Relaxed point defects in PbBi2O4 (C2/m)

Each is one defect in a periodic cell, named by the atoms that it adds and removes. Nearby atoms may have rearranged, and its site needn't be the most stable one. Unless it was free, the lattice is the bulk crystal's, which may come from another functional.

Pb in place of one O atom (Bi18O35Pb10, charge +1, atomic moments summing to 0.8 μB), loosely relaxed in r2SCAN+rVV10:
63
Lattice="8.0927 0 7.8072 0.2721 8.4092 -8.082 -0.2721 8.4092 8.082" pbc="T T T"
O 1.268 6.617 -3.991
O 1.181 10.407 -3.993
Pb 5.503 8.528 -2.868
Bi 2.569 5.425 -2.608
O 4.083 6.657 -1.745
O 4.047 10.42 -1.53
O 1.24 6.865 -1.255
O 0.57 9.734 -1.135
Bi 5.587 5.942 -0.233
Pb 8.346 8.383 -0.222
Pb 2.858 8.521 -0.178
Bi 5.621 11.128 -0.156
Bi 0.117 5.699 0.112
Bi 0.299 10.923 0.533
O 4.354 7.121 1.049
O 4.428 10.004 1.178
O 6.986 6.815 1.348
O 1.673 1.238 1.359
O 7.126 10.301 1.387
O 1.592 15.064 1.439
O 1.479 6.716 1.554
O 1.622 9.782 1.703
Bi 0.393 3.003 2.275
Bi 3.08 5.561 2.424
Pb 5.632 8.51 2.515
Bi 2.882 11.4 2.514
Bi -0.005 13.847 2.586
Pb 2.875 16.608 2.645
O 7.355 12.645 3.193
O 3.923 3.22 3.676
O 6.727 4.827 3.782
O 4.336 6.701 3.781
O 3.821 10.215 3.947
O 1.179 11.818 3.854
O 3.909 13.167 3.943
O 1.839 5.211 4.196
Pb 7.951 7.941 5.143
Pb 7.504 11.296 5.136
Bi 8.048 2.899 5.199
Bi 2.471 3.181 5.227
Bi 5.169 5.342 5.234
Pb 2.543 8.233 5.229
Bi 4.469 11.498 5.497
O 6.732 6.342 6.3
O 3.881 6.811 6.528
O 1.126 10.026 6.485
O 6.531 15.41 6.495
O 6.56 1.621 6.601
O 1.178 6.893 6.739
O 3.792 9.673 6.673
Pb 5.379 8.228 7.834
Bi 2.564 5.831 7.972
Bi 2.592 10.747 8.073
O 6.852 6.698 9.165
O 6.881 9.818 9.212
O 3.956 6.946 9.255
O 4.106 9.799 9.469
Bi 5.332 5.5 10.48
Bi 5.421 11.196 10.486
Pb 7.989 8.206 10.624
O 5.97 6.976 11.737
O 6.555 10.106 11.956
Bi 7.892 5.916 13.05

Pb in place of one O atom (Bi18O35Pb10, charge -1, atomic moments summing to 0.8 μB), loosely relaxed in r2SCAN+rVV10:
63
Lattice="8.0927 0 7.8072 0.2721 8.4092 -8.082 -0.2721 8.4092 8.082" pbc="T T T"
O 1.509 6.521 -4.094
O 0.755 9.922 -4.023
Bi 0.15 13.733 -2.683
Bi 2.576 5.436 -2.564
O 3.996 6.735 -1.665
O 4.106 10.194 -1.709
O 2.007 12.375 -1.749
O 1.06 6.737 -1.342
Bi 5.55 11.026 -0.31
Bi 5.509 5.959 -0.122
Pb 2.61 8.54 0.026
Bi 0.424 11.268 -0.022
Bi -0.004 5.661 0.177
O 4.258 7.243 1.051
O 4.268 10.084 1.069
O 6.928 10.082 1.244
O 1.544 15.071 1.331
O 1.695 1.283 1.391
O 1.436 6.78 1.415
O 6.951 6.79 1.407
O 2.021 9.264 2.285
Bi 2.947 5.551 2.403
Bi 0.067 13.807 2.429
Bi 0.064 2.832 2.478
Pb 5.43 8.625 2.499
Bi 2.677 11.216 2.508
Bi 5.605 13.834 2.512
Pb 2.796 16.527 2.695
Pb -0.025 8.372 2.817
O 4.243 3.705 3.703
O 7.023 12.007 3.719
O 1.372 4.93 3.767
O 3.992 6.695 3.88
O 6.845 5.274 4.04
O 3.913 10.346 4.026
O 1.06 11.78 3.953
O 3.953 13.322 3.999
Bi 2.604 2.667 4.859
Pb 7.693 7.279 4.861
Bi 4.983 5.316 5.237
Pb 5.315 16.69 5.165
Bi 7.973 2.933 5.26
Pb 2.515 8.441 5.296
Pb 7.191 10.276 5.293
Bi 4.577 11.647 5.519
O 6.547 1.447 6.523
O 6.5 6.308 6.601
O 1.102 6.784 6.562
O 1.096 10.173 6.585
O 6.467 15.376 6.639
O 3.795 6.989 6.652
O 3.811 9.871 6.779
Pb 8.068 16.758 7.811
Bi 2.52 5.747 7.853
Pb 5.376 8.19 7.988
Bi 2.575 10.866 8.183
O 7.163 10.011 9.158
O 6.843 6.716 9.294
O 4.053 6.907 9.535
O 4.15 10.003 9.609
Bi 5.682 11.27 10.3
O 6.521 10.199 11.933
O 6.36 6.558 12.009

Pb in place of one Bi atom (Bi17O36Pb10, charge +1), loosely relaxed in r2SCAN+rVV10:
63
Lattice="8.0927 0 7.8072 0.2721 8.4092 -8.082 -0.2721 8.4092 8.082" pbc="T T T"
O 1.586 6.647 -4.124
O 1.748 10.163 -4.134
Pb 5.567 8.391 -2.935
Bi 2.705 5.503 -2.687
O 4.171 6.74 -1.687
O 4.278 10.104 -1.711
O 1.219 7.026 -1.351
O 1.273 10.009 -1.384
Bi 5.736 10.865 -0.197
Bi 5.582 5.919 -0.143
Pb 2.797 8.458 -0.077
Bi 0.001 10.953 0.01
O 1.552 1.181 1.028
O 7.186 9.745 1.119
O 4.355 6.912 1.23
O 4.441 9.981 1.197
O 1.362 15.404 1.175
O 7.089 6.852 1.292
O 1.445 6.815 1.485
O 1.477 10.053 1.516
Bi 2.849 5.542 2.548
Bi 2.875 11.354 2.516
Pb 0.129 2.937 2.575
Pb 5.604 8.425 2.568
Bi 0.054 13.915 2.646
Pb -0.023 8.397 2.707
O 6.843 5.079 3.833
O 6.799 11.889 3.816
O 4.128 3.511 3.861
O 4.098 6.683 3.898
O 4.038 10.211 3.909
O 1.263 11.783 4.002
O 4.012 13.414 3.958
O 1.317 5.192 4.154
Bi 8.026 2.896 5.149
Pb 8.131 8.495 5.071
Pb 2.503 8.427 5.206
Bi 8.01 13.926 5.178
Bi 5.229 5.508 5.288
Bi 5.231 11.368 5.287
Bi 2.529 2.936 5.354
O 6.614 6.835 6.302
O 6.642 10.069 6.305
O 6.706 1.312 6.543
O 0.976 9.948 6.49
O 3.625 6.898 6.599
O 0.868 7.019 6.584
O 3.707 9.893 6.598
O 6.572 15.502 6.709
Bi 8.08 5.916 7.779
Pb 8.08 16.792 7.786
Pb 5.278 8.376 7.888
Bi 2.402 5.896 7.964
Bi 2.473 10.89 7.953
O 6.88 9.831 9.12
O 6.815 6.831 9.212
O 3.836 6.632 9.458
O 3.907 10.122 9.523
Bi 5.343 5.427 10.531
Bi 5.375 11.366 10.479
Pb 2.521 8.391 10.706
O 6.482 6.624 11.942
O 6.498 10.197 11.883

Bi in place of one Pb atom (Bi49O96Pb23, charge +1), relaxed in r2SCAN+rVV10:
168
Lattice="10.8809 -8.4092 7.7156 10.8809 8.4092 7.7156 -0.5443 0 16.1639" pbc="T T T"
Pb 2.827 -0.01 2.641
Pb 5.305 0.005 5.181
O 3.835 -1.658 6.384
O 3.856 1.656 6.399
O 6.504 -1.479 6.541
O 6.539 1.532 6.529
Bi 10.892 2.537 7.729
Bi 10.88 8.406 7.715
Bi 8.126 -5.898 7.815
Pb 8.093 -0.005 7.804
Bi 8.106 5.899 7.784
Bi 5.295 -2.553 7.879
Bi 5.313 2.543 7.908
Pb 2.52 -0.005 7.978
O 12.445 -7.045 8.926
O 12.407 6.994 8.941
O 9.649 -1.532 9.083
O 9.683 1.469 9.073
O 12.333 -1.664 9.212
O 12.355 1.65 9.227
O 9.629 6.86 9.241
O 9.649 -6.867 9.256
O 4.069 -1.545 9.265
O 4.107 1.469 9.253
O 6.755 -1.673 9.39
O 6.78 1.66 9.406
Bi 13.73 -2.937 10.225
Bi 13.747 2.936 10.243
Bi 10.943 5.511 10.342
Bi 10.962 -5.504 10.351
Bi 8.16 -2.931 10.412
Pb 10.892 -0.014 10.436
Bi 8.18 2.927 10.426
Pb 5.326 -0.015 10.616
Pb -0.262 -0.013 10.794
O 14.972 -5.015 11.634
O 14.88 -1.78 11.626
O 14.923 1.771 11.62
O 14.933 4.997 11.638
O 12.202 -6.651 11.682
O 12.084 -3.431 11.682
O 12.127 3.425 11.682
O 12.168 6.648 11.691
O 9.351 -5.102 11.755
O 9.324 -1.775 11.807
O 9.367 1.768 11.803
O 9.313 5.107 11.753
O 6.546 -3.401 11.897
O 6.59 3.392 11.897
O 3.778 -1.756 11.98
O 3.818 1.748 11.974
Bi 16.086 -2.955 12.978
Pb 13.389 0.006 12.981
Bi 16.107 2.937 12.994
Bi 13.335 -5.488 13.095
Bi 13.317 5.472 13.082
Bi 10.517 -2.942 13.169
Pb 7.806 0.006 13.17
Bi 10.535 2.927 13.188
Bi 7.745 -5.512 13.279
Bi 4.945 -2.942 13.347
Pb 2.228 0.006 13.332
Bi 7.728 5.5 13.262
Bi 4.966 2.925 13.359
O 17.529 -1.702 13.999
O 17.553 1.697 14.023
O 11.921 -1.681 14.18
O 11.946 1.679 14.193
O 9.159 -6.766 14.304
O 14.637 1.506 14.345
O 9.136 6.763 14.292
O 11.842 -6.88 14.418
O 6.327 -1.647 14.382
O 14.599 -1.456 14.358
O 6.349 1.642 14.398
O 11.809 6.924 14.43
O 9.011 -1.473 14.539
O 9.047 1.527 14.529
O 3.404 -1.489 14.696
O 3.438 1.533 14.682
Pb 16.192 -0.003 15.622
Bi 13.401 -2.543 15.694
Bi 13.424 2.538 15.719
Bi 10.619 -5.872 15.809
Pb 10.609 -0.004 15.797
Bi 10.599 5.866 15.785
Bi 7.795 -2.544 15.872
Bi 7.815 2.536 15.901
Pb 5.025 -0.004 15.97
O 17.779 -1.548 16.91
O 17.813 1.473 16.897
O 12.17 -1.531 17.066
O 12.207 1.47 17.052
O 9.41 -6.936 17.16
O 14.868 -1.65 17.196
O 6.579 -1.52 17.248
O 6.619 1.442 17.234
O 14.891 1.638 17.209
O 9.374 6.869 17.177
O 12.081 -6.771 17.302
O 12.058 6.759 17.288
O 9.273 -1.683 17.396
O 9.296 1.678 17.417
O 3.663 -1.705 17.579
O 3.688 1.692 17.584
Bi 16.251 -2.934 18.231
Bi 16.272 2.933 18.249
Bi 13.488 -5.505 18.331
Pb 18.989 -0.016 18.261
Bi 13.473 5.506 18.313
Bi 10.681 -2.933 18.406
Pb 13.411 -0.012 18.423
Bi 10.701 2.937 18.424
Bi 7.9 -5.48 18.513
Bi 7.881 5.479 18.497
Bi 5.109 -2.948 18.597
Pb 7.827 -0.018 18.612
Bi 5.129 2.945 18.616
O 17.396 -1.757 19.618
O 17.442 1.748 19.613
O 14.626 -3.401 19.696
O 14.672 3.391 19.695
O 11.907 -5.103 19.837
O 11.85 -1.775 19.791
O 11.894 1.768 19.785
O 11.863 5.103 19.84
O 9.057 -6.653 19.902
O 9.083 -3.426 19.905
O 9.139 3.429 19.916
O 9.007 6.647 19.911
O 6.289 -5.014 19.96
O 6.29 -1.78 19.973
O 6.34 1.771 19.966
O 6.238 4.999 19.954
Pb 21.48 0.005 20.8
Pb 15.892 0.002 20.977
Bi 13.038 -2.937 21.165
Pb 10.325 0.006 21.156
Bi 13.057 2.92 21.183
Bi 10.253 5.5 21.236
Bi 10.274 -5.514 21.256
Bi 7.469 -2.943 21.349
Bi 7.486 2.928 21.368
O 14.439 -1.669 22.189
O 14.461 1.664 22.202
O 11.594 -6.863 22.346
O 17.114 -1.489 22.337
O 17.146 1.527 22.329
O 11.563 6.863 22.343
O 8.861 -1.657 22.364
O 8.884 1.656 22.382
O 11.533 -1.472 22.521
O 11.569 1.528 22.509
O 8.817 -6.977 22.65
O 8.763 7.063 22.671
Pb 18.698 -0.005 23.615
Bi 15.903 -2.554 23.686
Bi 15.924 2.542 23.712
Bi 13.113 -5.899 23.803
Pb 13.124 -0.004 23.789
Bi 13.088 5.897 23.784
Bi 10.325 -2.541 23.864
O 14.678 -1.539 25.064
O 14.714 1.472 25.051
O 17.36 -1.664 25.194
O 17.383 1.651 25.209
Pb 15.912 -0.014 26.412
Pb 18.389 0.017 28.952
